Relaxed surfaces of MnNi3Al4 (P4/mmm)

Miller indices refer to the conventional cell with roughly a = 2.8 Å, c = 12.2 Å. A slab's termination, or an adsorbate's site, needn't be the most stable one. Unless it was free, the lattice is the bulk crystal's, which may come from another functional.

A (104) slab (40 Al, 10 Mn and 30 Ni atoms), relaxed in r2SCAN:
80
Lattice="2.8359 0 0 0 33.2862 0 0 0 22.8605" pbc="T T F"
Al 1.418 14.296 7.015
Al 1.418 30.939 7.015
Al 1.418 10.329 7.15
Al 1.418 26.973 7.15
Al 1.418 6.319 7.232
Mn 0 16.61 7.233
Al 1.418 22.962 7.232
Mn 0 33.254 7.233
Al 1.418 2.304 7.346
Ni 0 12.328 7.3
Al 1.418 18.947 7.346
Ni 0 28.971 7.3
Ni 0 8.331 7.372
Ni 0 24.975 7.372
Ni 0 4.315 7.481
Ni 0 20.958 7.481
Al 1.418 12.459 9.228
Al 1.418 29.102 9.228
Al 1.418 8.405 9.294
Ni 0 10.42 9.283
Al 1.418 25.048 9.294
Ni 0 27.063 9.283
Al 1.418 4.358 9.401
Ni 0 6.381 9.367
Mn 0 14.7 9.356
Al 1.418 21.001 9.401
Ni 0 23.024 9.367
Mn 0 31.343 9.356
Al 1.418 0.316 9.496
Ni 0 2.333 9.478
Al 1.418 16.96 9.496
Ni 0 18.976 9.478
Ni 0 8.504 11.313
Al 1.418 10.545 11.306
Ni 0 25.147 11.313
Al 1.418 27.188 11.306
Ni 0 4.456 11.43
Al 1.418 6.48 11.377
Mn 0 12.777 11.43
Ni 0 21.099 11.43
Al 1.418 23.123 11.377
Mn 0 29.42 11.43
Ni 0 0.407 11.547
Al 1.418 2.431 11.484
Ni 0 17.05 11.547
Al 1.418 19.074 11.484
Al 1.418 15.01 11.554
Al 1.418 31.653 11.554
Ni 0 6.578 13.382
Al 1.418 8.595 13.364
Ni 0 23.222 13.382
Al 1.418 25.238 13.364
Ni 0 2.53 13.493
Al 1.418 4.553 13.459
Mn 0 10.855 13.505
Ni 0 19.173 13.493
Al 1.418 21.197 13.459
Mn 0 27.498 13.505
Al 1.418 0.507 13.567
Al 1.418 13.095 13.633
Ni 0 15.135 13.577
Al 1.418 17.15 13.567
Al 1.418 29.738 13.633
Ni 0 31.778 13.577
Ni 0 4.597 15.379
Ni 0 21.24 15.379
Ni 0 0.58 15.488
Al 1.418 6.607 15.514
Ni 0 17.223 15.488
Al 1.418 23.25 15.514
Al 1.418 2.592 15.628
Mn 0 8.944 15.628
Ni 0 13.226 15.56
Al 1.418 19.236 15.628
Mn 0 25.587 15.628
Ni 0 29.869 15.56
Al 1.418 15.225 15.711
Al 1.418 31.868 15.711
Al 1.418 11.259 15.845
Al 1.418 27.902 15.845

A (110) slab (48 Al, 12 Mn and 36 Ni atoms), relaxed in r2SCAN:
96
Lattice="4.0106 0 0 0 24.3567 0 0 0 24.3066" pbc="T T F"
Al 2.005 4.666 7.019
Al 2.005 7.513 7.019
Al 2.005 16.844 7.019
Al 2.005 19.691 7.019
Mn 0 0 7.105
Al 2.005 1.858 7.09
Al 2.005 10.321 7.09
Mn 0 12.178 7.105
Al 2.005 14.036 7.09
Al 2.005 22.499 7.09
Ni 0 3.271 7.232
Ni 0 6.089 7.231
Ni 0 8.907 7.232
Ni 0 15.45 7.232
Ni 0 18.268 7.231
Ni 0 21.085 7.232
Mn 2.005 0 9.099
Al 0 1.763 9.116
Al 0 4.655 9.147
Al 0 7.524 9.147
Al 0 10.415 9.116
Mn 2.005 12.178 9.099
Al 0 13.942 9.116
Al 0 16.833 9.147
Al 0 19.702 9.147
Al 0 22.593 9.116
Ni 2.005 3.23 9.173
Ni 2.005 6.089 9.152
Ni 2.005 8.949 9.173
Ni 2.005 15.408 9.173
Ni 2.005 18.268 9.152
Ni 2.005 21.127 9.173
Mn 0 0 11.138
Al 2.005 1.731 11.143
Ni 0 3.196 11.145
Ni 0 6.089 11.147
Ni 0 8.982 11.145
Al 2.005 10.448 11.143
Mn 0 12.178 11.138
Al 2.005 13.909 11.143
Ni 0 15.374 11.145
Ni 0 18.268 11.147
Ni 0 21.161 11.145
Al 2.005 22.626 11.143
Al 2.005 4.645 11.157
Al 2.005 7.533 11.157
Al 2.005 16.823 11.157
Al 2.005 19.712 11.157
Al 0 4.645 13.15
Al 0 7.533 13.15
Al 0 16.823 13.15
Al 0 19.712 13.15
Mn 2.005 0 13.168
Al 0 1.731 13.163
Ni 2.005 3.196 13.161
Ni 2.005 6.089 13.159
Ni 2.005 8.982 13.161
Al 0 10.448 13.163
Mn 2.005 12.178 13.168
Al 0 13.909 13.163
Ni 2.005 15.374 13.161
Ni 2.005 18.268 13.159
Ni 2.005 21.161 13.161
Al 0 22.626 13.163
Ni 0 3.23 15.134
Ni 0 8.949 15.134
Ni 0 15.408 15.134
Ni 0 21.127 15.134
Mn 0 0 15.207
Al 2.005 1.763 15.191
Al 2.005 4.655 15.16
Ni 0 6.089 15.155
Al 2.005 7.524 15.16
Al 2.005 10.415 15.191
Mn 0 12.178 15.207
Al 2.005 13.942 15.191
Al 2.005 16.833 15.16
Ni 0 18.268 15.155
Al 2.005 19.702 15.16
Al 2.005 22.593 15.191
Ni 2.005 3.271 17.075
Ni 2.005 6.089 17.076
Ni 2.005 8.907 17.075
Ni 2.005 15.45 17.075
Ni 2.005 18.268 17.076
Ni 2.005 21.085 17.075
Mn 2.005 0 17.202
Al 0 1.858 17.216
Al 0 10.321 17.216
Mn 2.005 12.178 17.202
Al 0 14.036 17.216
Al 0 22.499 17.216
Al 0 4.666 17.287
Al 0 7.513 17.287
Al 0 16.844 17.287
Al 0 19.691 17.287

A (103) slab (40 Al, 10 Mn and 30 Ni atoms), relaxed in r2SCAN:
80
Lattice="2.8359 0 0 0 29.7116 0 0 0 25.9041" pbc="T T F"
Mn 0 9.895 7.211
Al 1.418 7.632 7.269
Al 1.418 22.512 7.409
Ni 0 5.72 7.788
Ni 0 20.59 7.755
Al 1.418 3.718 7.906
Al 1.418 18.588 7.87
Ni 0 1.769 8.408
Ni 0 16.631 8.352
Al 1.418 14.617 8.506
Al 1.418 29.47 8.552
Ni 0 12.646 8.998
Ni 0 27.516 9.056
Al 1.418 25.509 9.155
Al 1.418 10.659 9.333
Mn 0 8.352 9.544
Mn 0 23.259 9.456
Al 1.418 6.11 9.68
Al 1.418 20.985 9.675
Ni 0 4.098 9.999
Ni 0 18.96 9.965
Al 1.418 2.104 10.302
Al 1.418 16.963 10.251
Ni 0 14.963 10.59
Ni 0 0.111 10.667
Al 1.418 12.978 10.936
Al 1.418 27.824 10.955
Ni 0 25.804 11.259
Ni 0 10.98 11.354
Al 1.418 23.817 11.601
Al 1.418 8.966 11.665
Mn 0 6.72 11.82
Mn 0 21.582 11.802
Al 1.418 19.352 11.948
Al 1.418 4.494 11.982
Ni 0 17.327 12.242
Ni 0 2.482 12.289
Al 1.418 15.333 12.577
Al 1.418 0.497 12.651
Ni 0 13.351 12.952
Ni 0 28.207 12.952
Al 1.418 11.37 13.328
Al 1.418 26.205 13.253
Ni 0 24.22 13.615
Ni 0 9.375 13.662
Al 1.418 22.208 13.922
Al 1.418 7.35 13.957
Mn 0 5.12 14.102
Mn 0 19.982 14.085
Al 1.418 17.736 14.24
Al 1.418 2.885 14.302
Ni 0 0.898 14.645
Ni 0 15.722 14.55
Al 1.418 28.59 14.948
Al 1.418 13.724 14.969
Ni 0 26.591 15.237
Ni 0 11.739 15.314
Al 1.418 24.598 15.602
Al 1.418 9.739 15.653
Ni 0 7.742 15.939
Ni 0 22.604 15.905
Al 1.418 5.717 16.229
Al 1.418 20.592 16.224
Mn 0 3.443 16.448
Mn 0 18.351 16.361
Al 1.418 16.043 16.571
Al 1.418 1.193 16.749
Ni 0 28.898 16.848
Ni 0 14.056 16.907
Al 1.418 12.085 17.398
Al 1.418 26.943 17.352
Ni 0 24.933 17.496
Ni 0 10.071 17.552
Al 1.418 8.114 18.034
Al 1.418 22.984 17.998
Ni 0 6.112 18.149
Ni 0 20.983 18.116
Al 1.418 4.19 18.494
Al 1.418 19.07 18.636
Mn 0 16.807 18.694

A (111) slab (48 Al, 12 Mn and 36 Ni atoms), relaxed in r2SCAN:
96
Lattice="4.0106 0 0 0 24.6847 0 0 0 26.152" pbc="T T F"
Mn 0 12.171 7.174
Al 0 1.64 7.431
Al 2.005 13.881 7.426
Ni 2.005 2.983 7.805
Al 0 4.384 7.8
Ni 0 15.202 7.798
Al 2.005 16.621 7.79
Ni 0 17.983 8.22
Al 2.005 19.411 8.223
Ni 2.005 5.746 8.257
Al 0 7.158 8.28
Ni 0 20.757 8.648
Ni 2.005 8.501 8.727
Al 0 9.909 8.75
Al 2.005 22.155 8.706
Mn 0 23.935 8.938
Mn 2.005 11.632 9.055
Al 2.005 1.074 9.263
Al 0 13.432 9.455
Ni 0 2.59 9.684
Ni 2.005 14.873 9.693
Al 2.005 3.996 9.898
Al 0 16.273 9.896
Ni 0 5.42 10.143
Ni 2.005 17.683 10.116
Al 0 19.101 10.333
Al 2.005 6.825 10.388
Ni 0 8.24 10.623
Ni 2.005 20.5 10.567
Al 0 21.955 10.746
Al 2.005 9.68 10.841
Mn 2.005 23.702 10.974
Mn 0 11.362 11.114
Al 0 0.731 11.287
Al 2.005 13.056 11.397
Ni 2.005 2.163 11.551
Ni 0 14.512 11.644
Al 0 3.618 11.859
Al 2.005 15.94 11.876
Ni 2.005 5.055 12.094
Ni 0 17.369 12.084
Al 2.005 18.794 12.314
Al 0 6.49 12.36
Ni 0 20.231 12.527
Ni 2.005 7.924 12.599
Al 2.005 21.678 12.751
Al 0 9.351 12.859
Mn 0 23.377 13.007
Mn 2.005 11.043 13.145
Al 2.005 0.385 13.293
Al 0 12.743 13.401
Ni 0 1.812 13.553
Ni 2.005 14.19 13.625
Al 2.005 3.246 13.792
Al 0 15.627 13.838
Ni 0 4.681 14.058
Ni 2.005 17.052 14.068
Al 2.005 6.118 14.293
Al 0 18.481 14.276
Ni 2.005 19.909 14.508
Ni 0 7.573 14.601
Al 0 21.365 14.755
Al 2.005 9.005 14.866
Mn 2.005 23.058 15.039
Mn 0 10.718 15.179
Al 0 0.056 15.312
Al 2.005 12.466 15.407
Ni 2.005 1.496 15.529
Ni 0 13.921 15.585
Al 0 2.911 15.764
Al 2.005 15.32 15.819
Ni 2.005 4.316 16.009
Ni 0 16.738 16.036
Al 0 5.74 16.254
Al 2.005 18.147 16.256
Ni 2.005 7.146 16.468
Ni 0 19.548 16.459
Al 2.005 20.989 16.697
Al 0 8.662 16.889
Mn 0 22.789 17.097
Mn 2.005 10.486 17.214
Ni 0 1.235 17.425
Al 0 12.265 17.446
Al 2.005 24.511 17.402
Ni 2.005 13.663 17.505
Al 2.005 2.578 17.873
Ni 0 3.99 17.895
Al 0 15.009 17.929
Ni 2.005 16.438 17.932
Ni 0 6.753 18.347
Al 2.005 5.352 18.352
Al 0 17.799 18.362
Ni 2.005 19.218 18.354
Al 2.005 8.096 18.721
Al 0 20.54 18.726
Mn 2.005 22.25 18.978
